Relaxed structures from a DFT study of these cases:
- a regular Si-Si bond with added F near the interface of SiO2 on Si(001)
- a regular Si-Si bond near the interface of SiO2 on Si(001)

They can include metastable forms and reference structures, such as a clean host or a free molecule. Learned potentials proposed many of the starting structures, and made any amorphous part.

A periodic cell (FH6O86Si166, charge -1), relaxed in r2SCAN:
259
Lattice="12.1738 0 0 0 12.1738 0 -0.3008 0.1299 29.8115" pbc="T T T"
O 1.02 8.316 0.019
O 6.041 6.086 0.065
Si 9.392 11.218 0.097
O 3.813 1.375 0.231
Si 2.512 8.941 0.397
Si 2.263 0.912 0.548
Si 7.599 6.653 0.5
O 10.476 10.089 0.487
Si 4.57 5.566 0.596
Si 11.774 7.652 0.641
Si 7.151 10.537 0.629
Si 5.296 1.904 0.706
Si 11.91 3.908 0.711
Si 9.543 3.292 0.837
O 9.896 0.305 0.967
Si 2.353 10.97 1.681
Si 3.577 7.33 1.809
Si 6.144 0.061 1.912
Si 1.126 2.442 1.937
Si 7.26 8.541 1.893
Si 10.949 9.412 1.923
Si 4.859 3.747 2.049
Si 8.442 5.01 1.972
Si 12.146 5.85 1.994
Si 9.675 1.402 2.164
Si 4.205 11.553 3.139
Si 1.817 6.629 3.248
Si 5.384 8.005 3.218
Si 0.546 10.407 3.162
Si 2.949 3.146 3.292
Si 9.065 9.085 3.312
Si 7.837 0.685 3.413
Si 11.588 1.782 3.424
Si 6.697 4.293 3.372
Si 10.267 5.54 3.362
Si 3.574 1.222 4.543
Si 1.161 8.537 4.533
Si 6.028 6.172 4.623
Si 4.785 9.791 4.613
Si 10.898 3.677 4.68
Si 2.402 4.912 4.718
Si 9.682 7.334 4.739
Si 8.473 10.956 4.65
Si -0.025 12.113 4.704
Si 7.235 2.486 4.76
Si 1.804 0.613 6
Si 5.363 1.836 6.001
Si 0.547 4.302 6.032
Si 4.24 5.525 6.029
Si 7.831 6.733 6.045
Si 11.549 7.963 6.004
Si 2.962 9.152 5.962
Si 6.624 10.369 5.996
Si 10.287 11.556 6.033
Si 9.088 3.069 6.066
Si 9.692 1.227 7.387
Si 1.168 2.454 7.358
Si 4.806 3.672 7.372
Si 8.453 4.901 7.403
Si -0.048 6.131 7.38
Si 3.595 7.349 7.369
Si 7.231 8.558 7.396
Si 10.904 9.752 7.403
Si 2.38 10.966 7.365
Si 6.009 12.195 7.364
Si 7.844 0.638 8.725
Si 11.517 1.857 8.734
Si 2.981 3.078 8.73
Si 10.293 5.52 8.74
Si 1.777 6.724 8.738
Si 0.553 10.393 8.746
Si 4.193 11.575 8.735
Si 6.625 4.271 8.752
Si 5.414 7.939 8.759
Si 9.066 9.144 8.761
Si -0.055 0.053 10.109
Si 3.581 1.245 10.086
Si 7.253 2.457 10.109
Si 10.918 3.691 10.1
Si 2.393 4.897 10.105
Si 6.008 6.093 10.126
Si 9.658 7.304 10.127
Si 1.143 8.547 10.084
Si 4.804 9.767 10.108
Si 8.454 10.997 10.093
Si 5.408 1.847 11.443
Si 2.965 9.138 11.437
Si 1.763 0.662 11.478
Si 9.082 3.103 11.463
Si 0.587 4.278 11.468
Si 4.188 5.496 11.516
Si 7.835 6.679 11.504
Si 11.497 7.925 11.454
Si 6.627 10.399 11.457
Si 10.277 11.629 11.451
Si 9.696 1.299 12.822
Si -0.019 6.1 12.811
Si 7.203 8.55 12.783
Si 10.848 9.768 12.764
Si 2.348 10.961 12.766
Si 6.01 12.226 12.828
Si 1.2 2.485 12.893
Si 4.821 3.639 12.85
Si 8.463 4.864 12.917
Si 3.545 7.348 12.851
Si 9.005 9.201 14.116
Si 0.515 10.326 14.09
Si 4.153 11.557 14.133
Si 7.842 0.751 14.164
Si 11.508 1.908 14.217
Si 10.371 5.508 14.192
Si 5.386 7.983 14.163
Si 3.062 3.017 14.291
Si 6.593 4.226 14.28
Si 1.75 6.698 14.254
Si 9.735 7.405 15.434
Si 8.38 11.067 15.438
Si -0.087 12.156 15.42
Si 5.988 6.169 15.487
Si 3.598 1.105 15.634
Si 2.512 4.894 15.614
Si 1.064 8.548 15.563
Si 4.788 9.787 15.552
Si 10.931 3.711 15.656
Si 7.162 2.395 15.757
Si 7.954 6.602 16.649
Si 10.291 11.442 16.721
Si 1.78 0.11 16.819
Si 2.844 9.361 16.822
Si 6.453 10.931 16.786
Si 8.891 3.562 16.912
Si 0.691 4.324 16.948
Si 11.261 8.465 16.891
Si 5.545 1.05 17.007
Si 4.321 5.581 17.019
O 8.296 5.076 17.134
O 10.746 9.963 17.259
O 2.334 10.828 17.33
O 0.402 5.777 17.627
H 4.813 4.359 17.726
H 10.046 0.157 17.889
O 7.86 7.639 17.906
O 1.259 0.764 18.218
O 1.05 3.35 18.211
O 3.087 8.435 18.167
O 6.899 10.168 18.185
O 11.35 7.849 18.402
O 9.204 3.127 18.463
Si 4.161 7.309 18.657
Si 7.048 8.684 18.825
Si 11.703 6.35 18.86
O 10.355 5.484 18.999
O 5.556 8.08 18.975
Si 1.582 2.09 19.071
Si 4.61 1.34 19.212
O 3.195 2.178 19.256
Si 9.661 4.169 19.631
O 4.338 12.011 19.807
O 3.722 6.717 20.124
O 5.626 2.137 20.191
O 0.4 6.336 20.2
O 7.865 8.816 20.208
O 0.784 1.985 20.477
O 10.774 3.432 20.501
O 8.415 4.664 20.505
H 2.134 11 20.556
O 6.069 5.711 20.829
Si 3.458 11.375 21.044
O 7.998 1.47 21.079
H 2.393 7.94 21.114
O 8.727 11.15 21.129
O 10.586 0.888 21.155
Si 11.531 2.213 21.212
Si 4.692 6.349 21.394
Si 6.547 2.023 21.518
Si 8.126 9.704 21.54
Si 7.262 4.925 21.588
Si 9.107 0.445 21.665
Si 0.509 6.943 21.693
O 4.188 10.079 21.674
O 1.714 8.015 21.792
O 6.719 3.503 22.142
O 11.3 7.674 22.07
O 3.331 0.331 22.197
O 5.051 7.693 22.201
O 3.947 5.236 22.291
O 6.704 9.831 22.282
O 9.18 9.045 22.547
O 5.847 1.056 22.622
Si 5.229 9.253 22.587
O 11.749 2.671 22.746
O 0.719 5.671 22.666
O 7.726 5.821 22.854
O 3.876 2.673 23.116
Si 4.32 1.127 23.195
O 9.925 4.579 23.244
O 9.006 0.533 23.278
Si 10.373 8.241 23.259
Si 3.828 4.216 23.546
Si 10.961 3.518 23.886
Si 8.92 5.648 23.947
O 9.714 7.039 24.119
Si 1.04 5.294 24.198
O 4.998 9.424 24.184
O 2.404 4.455 24.251
O 11.28 9.149 24.25
O 11.275 0.267 24.472
Si 9.812 0.935 24.616
O 5 4.504 24.623
O 4.237 0.464 24.673
O 10.054 2.524 24.771
O -0.128 4.322 24.772
O 1.141 6.65 25.049
O 1.69 12.032 24.951
O 4.84 7.047 25.118
O 8.391 5.102 25.361
Si 5.482 8.496 25.436
O 7.108 8.471 25.542
Si 0.215 12.198 25.606
Si 4.918 5.597 25.819
Si 3.083 12.277 25.757
O 9.013 0.457 25.91
Si 11.193 9.414 25.863
O 9.605 9.519 26.122
O -0.236 10.803 26.305
Si 1.163 7.386 26.489
O 2.377 8.458 26.48
O 0.32 1.36 26.56
Si 8.089 9.228 26.616
O 2.917 1.384 26.744
O 3.61 5.258 26.685
O 6.22 5.624 26.74
O -0.186 8.248 26.657
O 3.316 10.986 26.692
Si 7.668 4.905 26.801
O 7.428 10.709 26.782
O 4.888 8.991 26.865
F 9.789 7.043 27.046
O 7.338 3.34 27.056
Si 3.383 9.465 27.239
Si 8.258 12.027 27.189
Si 1.567 1.935 27.467
O 1.764 3.551 27.635
O 1.384 6.218 27.614
O 7.237 0.906 27.849
Si 2.483 5.018 27.805
O 8.09 8.442 28.021
O 8.442 5.475 28.086
O 9.342 11.653 28.332
Si 7.245 2.429 28.382
Si 8.943 7.059 28.472
O 3.057 9.385 28.828
O 1.276 1.2 28.885
H -0.133 4.293 29.126
O 5.863 2.576 29.229
O 3.23 5.171 29.235
H 6.06 10.468 29.198
O 8.527 2.778 29.302
O 10.314 7.362 29.395

A periodic cell (FH6O86Si166, net moment 1 μB), relaxed in r2SCAN:
259
Lattice="12.1738 0 0 0 12.1738 0 -0.3008 0.1299 29.8115" pbc="T T T"
O 5.877 6.046 0.118
Si 9.407 11.231 0.114
O 3.797 1.361 0.199
Si 2.538 8.947 0.393
O 10.413 10.004 0.414
Si 2.243 0.909 0.519
Si 11.844 7.607 0.617
Si 7.137 10.572 0.61
Si 5.275 1.887 0.688
Si 11.905 3.878 0.719
Si 4.403 5.523 0.67
Si 7.355 6.604 0.654
Si 9.546 3.234 0.837
O 9.961 0.208 1.096
Si 2.329 10.969 1.663
Si 6.115 0.063 1.92
Si 1.109 2.412 1.943
Si 3.519 7.335 1.856
Si 7.197 8.588 1.905
Si 10.92 9.361 1.86
Si 8.412 4.95 1.958
Si 12.129 5.82 2.006
Si 4.807 3.702 2.066
Si 9.671 1.375 2.214
Si 0.505 10.385 3.127
Si 4.172 11.546 3.139
Si 5.338 7.999 3.244
Si 2.91 3.114 3.318
Si 1.769 6.627 3.287
Si 9.051 9.061 3.293
Si 7.806 0.679 3.424
Si 6.65 4.276 3.373
Si 10.229 5.538 3.353
Si 11.576 1.784 3.454
Si 1.113 8.54 4.544
Si 3.541 1.199 4.563
Si 6.002 6.161 4.63
Si 4.745 9.793 4.628
Si 8.447 10.938 4.641
Si 10.867 3.679 4.687
Si 2.373 4.896 4.731
Si 9.645 7.323 4.741
Si 12.117 12.085 4.697
Si 7.201 2.476 4.771
Si 1.767 0.587 6.008
Si 5.331 1.826 6.013
Si 0.515 4.3 6.044
Si 4.212 5.514 6.037
Si 11.509 7.958 6.013
Si 2.922 9.145 5.972
Si 6.597 10.357 5.997
Si 10.256 11.54 6.032
Si 9.057 3.064 6.072
Si 7.8 6.722 6.053
Si 9.663 1.216 7.387
Si 1.132 2.44 7.359
Si 4.776 3.663 7.383
Si 8.425 4.893 7.412
Si 12.095 6.127 7.391
Si 3.563 7.341 7.374
Si 7.199 8.549 7.402
Si 10.868 9.744 7.413
Si 2.348 10.953 7.382
Si 5.986 12.184 7.37
Si 7.818 0.63 8.731
Si 11.485 1.847 8.739
Si 2.947 3.068 8.733
Si 1.747 6.718 8.747
Si 4.167 11.565 8.742
Si 6.596 4.263 8.761
Si 10.264 5.514 8.751
Si 5.382 7.932 8.765
Si 9.033 9.136 8.772
Si 0.519 10.382 8.757
Si -0.085 0.045 10.117
Si 3.554 1.238 10.09
Si 7.228 2.45 10.116
Si 10.889 3.683 10.107
Si 2.363 4.889 10.111
Si 5.979 6.087 10.134
Si 9.629 7.298 10.138
Si 1.114 8.54 10.096
Si 4.777 9.759 10.117
Si 8.426 10.99 10.103
Si 5.383 1.84 11.448
Si 2.938 9.134 11.446
Si 1.736 0.656 11.484
Si 9.055 3.097 11.472
Si 0.558 4.27 11.476
Si 4.16 5.489 11.522
Si 7.805 6.674 11.513
Si 11.47 7.919 11.466
Si 6.6 10.392 11.467
Si 10.249 11.62 11.46
Si 9.671 1.291 12.829
Si -0.044 6.094 12.821
Si 7.179 8.545 12.796
Si 10.824 9.763 12.777
Si 2.323 10.958 12.775
Si 5.984 12.221 12.836
Si 1.175 2.479 12.9
Si 4.798 3.633 12.855
Si 8.436 4.86 12.926
Si 3.52 7.343 12.858
Si 8.982 9.194 14.13
Si 0.492 10.324 14.102
Si 4.128 11.553 14.143
Si 7.818 0.747 14.171
Si 11.484 1.898 14.225
Si 10.345 5.504 14.201
Si 5.36 7.979 14.173
Si 3.041 3.01 14.296
Si 6.568 4.224 14.289
Si 1.728 6.694 14.262
Si 8.358 11.064 15.447
Si -0.107 12.152 15.437
Si 5.965 6.166 15.499
Si 9.718 7.401 15.45
Si 3.576 1.101 15.643
Si 2.498 4.889 15.616
Si 1.046 8.546 15.573
Si 4.763 9.784 15.563
Si 10.907 3.703 15.658
Si 7.142 2.393 15.764
Si 7.932 6.599 16.659
Si 10.268 11.438 16.734
Si 1.763 0.108 16.836
Si 2.824 9.356 16.84
Si 6.43 10.931 16.791
Si 8.871 3.56 16.921
Si 0.671 4.318 16.936
Si 11.248 8.465 16.906
Si 5.526 1.054 17.013
Si 4.3 5.577 17.036
O 8.273 5.073 17.143
O 10.72 9.958 17.274
O 2.313 10.824 17.348
O 0.379 5.78 17.593
H 4.794 4.352 17.736
H 10.02 0.153 17.901
O 7.836 7.635 17.916
O 1.257 0.771 18.237
O 1.029 3.357 18.211
O 3.068 8.428 18.185
O 6.874 10.169 18.191
O 11.363 7.854 18.419
O 9.19 3.133 18.474
Si 4.143 7.306 18.68
Si 11.707 6.343 18.848
Si 7.027 8.686 18.83
O 10.349 5.494 18.991
O 5.537 8.081 18.996
Si 1.575 2.107 19.075
Si 4.603 1.369 19.218
O 3.188 2.207 19.259
Si 9.653 4.184 19.63
O 4.333 12.046 19.828
O 5.619 2.171 20.199
O 0.429 6.287 20.173
O 3.713 6.723 20.159
O 7.854 8.83 20.209
O 0.785 2.012 20.488
O 10.766 3.455 20.509
O 8.417 4.693 20.512
H 2.147 11.022 20.62
O 6.07 5.744 20.838
O 10.588 0.907 21.15
O 8.008 1.521 21.07
H 2.385 7.943 21.107
O 8.698 11.191 21.098
Si 3.476 11.415 21.079
Si 11.528 2.237 21.212
Si 4.699 6.375 21.423
Si 6.554 2.059 21.515
Si 8.146 9.731 21.523
Si 9.102 0.476 21.642
Si 7.263 4.955 21.588
Si 0.527 6.896 21.664
O 4.235 10.131 21.704
O 1.695 8.006 21.776
O 11.289 7.581 22.03
O 3.358 0.376 22.232
O 6.719 3.536 22.152
O 5.056 7.724 22.223
O 6.754 9.823 22.327
O 3.995 5.269 22.365
O 9.261 9.109 22.492
O 5.878 1.085 22.629
Si 5.261 9.28 22.604
O 11.731 2.696 22.75
O 0.768 5.638 22.653
O 7.724 5.851 22.859
Si 4.362 1.157 23.224
O 3.923 2.706 23.192
Si 10.416 8.251 23.198
O 9.003 0.549 23.261
O 9.931 4.622 23.285
Si 3.871 4.249 23.617
Si 10.961 3.54 23.899
Si 8.921 5.705 23.944
O 9.696 7.111 24.105
O 11.402 9.142 24.144
Si 1.062 5.299 24.198
O 5.027 9.451 24.205
O 2.442 4.491 24.319
O 11.312 0.331 24.395
Si 9.829 0.948 24.583
O 4.301 0.479 24.702
O 5.027 4.533 24.721
O 10.039 2.54 24.779
O -0.108 4.33 24.777
O 1.745 12.105 24.899
O 1.135 6.682 25.019
O 4.893 7.076 25.18
O 8.38 5.199 25.383
Si 5.522 8.538 25.454
O 7.154 8.504 25.534
Si 0.261 12.276 25.521
Si 11.308 9.476 25.736
Si 3.118 0.13 25.753
O 9.072 0.385 25.879
Si 4.945 5.638 25.903
O 9.706 9.513 25.958
O -0.187 10.874 26.208
O 0.339 1.411 26.505
Si 1.207 7.418 26.453
O 2.47 8.431 26.469
Si 8.236 9.191 26.532
O -0.089 8.368 26.623
O 3.301 10.995 26.681
O 2.936 1.397 26.757
Si 7.69 4.957 26.824
O 3.644 5.323 26.787
O 6.248 5.673 26.846
F 10.394 6.6 26.762
O 4.952 9.057 26.885
O 7.591 10.619 26.937
O 7.386 3.402 27.108
Si 3.423 9.481 27.239
Si 8.338 12.031 27.201
Si 1.571 1.959 27.443
O 1.748 3.576 27.591
O 1.352 6.244 27.584
O 7.251 0.913 27.75
Si 2.44 5.042 27.814
O 8.515 8.179 27.771
Si 9.503 6.919 28.028
O 8.59 5.566 28.05
Si 7.254 2.405 28.37
O 9.409 11.794 28.388
O 3.088 9.385 28.826
O 1.25 1.232 28.86
H -0.148 4.276 29.132
O 5.872 2.537 29.216
H 6.054 10.483 29.177
O 8.539 2.707 29.303
O 3.075 5.155 29.3
O 10.487 7.228 29.257
O 0.758 8.422 29.807

A periodic cell (FH6O86Si166, charge -1), relaxed in r2SCAN:
259
Lattice="12.1738 0 0 0 12.1738 0 -0.3008 0.1299 29.8115" pbc="T T T"
O 5.955 6.03 0.09
O 3.838 1.362 0.215
Si 9.381 11.276 0.155
Si 2.506 8.937 0.396
Si 2.279 0.922 0.535
Si 11.743 7.684 0.537
Si 4.477 5.531 0.639
Si 7.439 6.644 0.615
O 9.474 0.615 0.726
Si 5.325 1.882 0.702
Si 7.169 10.522 0.686
Si 11.941 3.976 0.755
O 10.692 10.641 0.849
Si 9.577 3.425 0.882
Si 2.339 10.963 1.687
Si 3.536 7.325 1.842
Si 6.126 0.044 1.936
Si 1.126 2.439 1.935
Si 10.969 9.438 1.922
Si 8.411 5.051 2.041
Si 12.114 5.937 2.006
Si 7.185 8.547 1.963
Si 9.583 1.468 2.12
Si 4.838 3.71 2.06
Si 0.582 10.315 3.22
Si 4.188 11.535 3.155
Si 2.938 3.108 3.314
Si 1.792 6.625 3.284
Si 5.329 7.989 3.277
Si 9.068 9.049 3.305
Si 7.819 0.676 3.434
Si 11.558 1.704 3.352
Si 6.661 4.278 3.401
Si 10.261 5.555 3.398
Si 3.554 1.192 4.568
Si 10.881 3.622 4.641
Si 1.187 8.5 4.612
Si 8.47 10.93 4.647
Si 2.382 4.882 4.725
Si 5.996 6.152 4.659
Si 4.757 9.785 4.653
Si -0.042 12.071 4.69
Si 7.209 2.467 4.785
Si 9.672 7.333 4.779
Si 1.774 0.586 6.007
Si 5.34 1.815 6.024
Si 0.518 4.263 6.022
Si 11.541 7.947 6.042
Si 2.965 9.133 6.027
Si 6.619 10.351 6.005
Si 10.276 11.532 6.037
Si 9.078 3.052 6.064
Si 4.21 5.5 6.056
Si 7.813 6.718 6.067
Si 9.679 1.207 7.388
Si 1.146 2.43 7.365
Si 4.784 3.65 7.395
Si 8.444 4.88 7.412
Si -0.067 6.094 7.388
Si 3.588 7.322 7.409
Si 7.215 8.543 7.415
Si 10.892 9.741 7.426
Si 2.359 10.955 7.395
Si 6 12.175 7.378
Si 7.834 0.621 8.734
Si 11.498 1.836 8.744
Si 2.958 3.055 8.745
Si 6.614 4.25 8.762
Si 10.278 5.498 8.756
Si 1.756 6.696 8.755
Si 5.407 7.918 8.787
Si 9.052 9.128 8.777
Si 0.535 10.378 8.773
Si 4.181 11.559 8.752
Si 3.567 1.228 10.102
Si 7.242 2.438 10.121
Si 10.902 3.67 10.114
Si 2.376 4.875 10.123
Si 6.002 6.07 10.145
Si 9.646 7.287 10.141
Si 1.125 8.524 10.099
Si 4.788 9.749 10.125
Si 8.44 10.981 10.107
Si -0.073 12.212 10.128
Si 1.748 0.644 11.493
Si 5.398 1.83 11.455
Si 9.069 3.084 11.477
Si 0.569 4.257 11.484
Si 4.176 5.477 11.528
Si 7.825 6.662 11.52
Si 11.482 7.909 11.472
Si 2.949 9.119 11.45
Si 6.614 10.383 11.471
Si 10.261 11.61 11.467
Si 9.683 1.28 12.837
Si -0.033 6.082 12.825
Si 7.191 8.535 12.798
Si 10.834 9.753 12.783
Si 2.332 10.943 12.78
Si 5.999 12.209 12.841
Si 1.186 2.466 12.906
Si 4.812 3.622 12.861
Si 8.453 4.848 12.93
Si 3.534 7.33 12.864
Si 8.991 9.185 14.135
Si 0.501 10.312 14.108
Si 4.14 11.537 14.143
Si 7.831 0.736 14.177
Si 11.495 1.886 14.232
Si 10.357 5.494 14.206
Si 5.374 7.969 14.177
Si 3.052 2.995 14.296
Si 6.584 4.215 14.29
Si 1.739 6.68 14.264
Si -0.095 12.141 15.445
Si 5.979 6.155 15.501
Si 9.722 7.389 15.453
Si 8.367 11.053 15.456
Si 3.591 1.087 15.641
Si 2.505 4.871 15.615
Si 1.052 8.531 15.575
Si 4.772 9.771 15.568
Si 10.917 3.693 15.662
Si 7.154 2.386 15.763
Si 7.941 6.589 16.67
Si 10.279 11.425 16.741
Si 1.782 0.094 16.836
Si 2.828 9.339 16.84
Si 6.434 10.924 16.797
Si 8.881 3.55 16.923
Si 0.679 4.307 16.941
Si 11.252 8.449 16.907
Si 5.538 1.052 17.012
Si 4.308 5.556 17.023
O 8.285 5.063 17.155
O 10.732 9.944 17.278
O 2.321 10.807 17.35
O 0.394 5.773 17.594
H 4.805 4.335 17.727
H 10.035 0.138 17.911
O 7.846 7.629 17.925
O 1.289 0.765 18.236
O 1.027 3.349 18.221
O 3.062 8.402 18.181
O 6.87 10.157 18.197
O 11.353 7.832 18.418
O 9.201 3.108 18.47
Si 4.14 7.276 18.665
Si 11.716 6.327 18.849
Si 7.018 8.672 18.834
O 10.373 5.456 18.996
O 5.531 8.057 18.973
Si 1.59 2.102 19.079
Si 4.613 1.378 19.212
O 3.203 2.228 19.261
Si 9.67 4.149 19.634
O 4.313 12.051 19.789
O 3.718 6.664 20.13
O 5.641 2.145 20.205
O 0.441 6.29 20.171
O 7.819 8.82 20.224
O 0.798 1.978 20.487
O 10.777 3.407 20.506
O 8.433 4.66 20.51
H 2.099 11.083 20.578
O 6.092 5.713 20.828
Si 3.448 11.41 21.03
O 8.026 1.489 21.097
H 2.395 7.96 21.105
O 10.601 0.867 21.175
Si 11.543 2.197 21.221
O 8.697 11.155 21.153
Si 4.707 6.329 21.397
Si 6.57 2.034 21.528
Si 7.284 4.931 21.592
Si 8.095 9.705 21.554
O 4.18 10.072 21.565
Si 9.115 0.443 21.685
Si 0.526 6.917 21.658
O 1.694 8.026 21.762
O 11.285 7.613 21.997
O 3.383 0.33 22.224
O 6.735 3.514 22.155
O 5.046 7.699 22.165
O 4.011 5.221 22.337
O 6.679 9.83 22.316
O 9.18 9.03 22.519
Si 5.18 9.264 22.536
O 5.888 1.06 22.637
O 0.765 5.662 22.648
O 11.767 2.67 22.749
O 7.757 5.833 22.85
Si 4.369 1.122 23.227
O 3.926 2.67 23.19
Si 10.398 8.228 23.19
O 9.028 0.528 23.3
O 9.941 4.57 23.261
Si 3.886 4.22 23.608
Si 10.987 3.515 23.895
Si 8.951 5.665 23.945
O 9.761 7.052 24.106
O 11.354 9.139 24.137
O 4.817 9.444 24.107
Si 1.077 5.3 24.187
O 2.448 4.475 24.285
O 11.342 0.262 24.419
Si 9.876 0.916 24.618
O 4.296 0.439 24.698
O 5.043 4.511 24.703
O 10.099 2.507 24.788
O -0.094 4.332 24.763
O 1.744 12.018 24.931
O 1.165 6.671 25.018
O 4.828 7.055 25.08
Si 5.396 8.547 25.342
O 7.015 8.667 25.312
O 8.438 5.182 25.38
Si 0.263 12.171 25.567
Si 11.196 9.401 25.744
Si 3.118 12.279 25.764
O 9.16 0.38 25.936
Si 4.97 5.647 25.866
O 9.596 9.533 25.906
O -0.199 10.752 26.231
Si 8.078 9.249 26.408
O 0.349 1.319 26.541
Si 1.106 7.389 26.466
O 2.253 8.533 26.511
O 11.848 8.155 26.571
O 2.941 1.407 26.721
O 3.304 11.013 26.744
O 3.674 5.311 26.762
O 6.29 5.782 26.763
O 4.827 8.99 26.799
O 7.483 10.716 26.81
Si 7.765 5.098 26.864
O 7.386 3.536 27.146
Si 3.343 9.475 27.245
Si 8.366 12.011 27.223
Si 1.583 1.938 27.442
O 8.182 8.124 27.515
O 1.766 3.561 27.584
O 1.364 6.217 27.575
O 7.453 1.015 27.835
Si 2.473 5.029 27.797
O 8.69 5.767 27.989
Si 7.344 2.528 28.405
O 9.393 11.517 28.369
Si 8.784 7.305 28.808
O 3.087 9.358 28.842
O 1.299 1.22 28.868
H -0.118 4.33 29.16
O 10.439 7.221 29.184
H 6.121 10.429 29.228
O 5.944 2.532 29.25
O 8.582 3.026 29.306
O 3.134 5.158 29.273
F 8.829 8.879 29.659
O 0.722 8.45 29.778
